Relaxed structures from a DFT study of gaseous CuF(NH2); name: amidofluorocopper

They can include metastable forms and fragments. An ion may have rearranged or come apart. Learned potentials proposed many of the starting structures.

The neutral form of CuF(NH2) (1 Cu, 1 F, 2 H and 1 N atoms, doublet), relaxed in ωB97X-D3(BJ):
5
pbc="F F F"
Cu 0.892 -0.15 -0.26
F 2.55 -0.427 -0.753
N -0.776 0.13 0.229
H -1.597 -0.2 -0.265
H -1.068 0.648 1.049

The cation of CuF(NH2) (1 Cu, 1 F, 2 H and 1 N atoms, charge +1, triplet), relaxed in ωB97X-D3(BJ):
5
pbc="F F F"
Cu 0.988 -0.165 -0.297
F 2.587 -0.426 -0.774
N -0.821 0.134 0.247
H -1.649 -0.125 -0.298
H -1.106 0.582 1.123

The anion of CuF(NH2) (1 Cu, 1 F, 2 H and 1 N atoms, charge -1, singlet), relaxed in ωB97X-D3(BJ):
5
pbc="F F F"
Cu 0.873 -0.095 -0.283
F 2.612 -0.506 -0.71
N -0.884 0.398 0.096
H -1.555 -0.31 -0.196
H -1.046 0.513 1.094
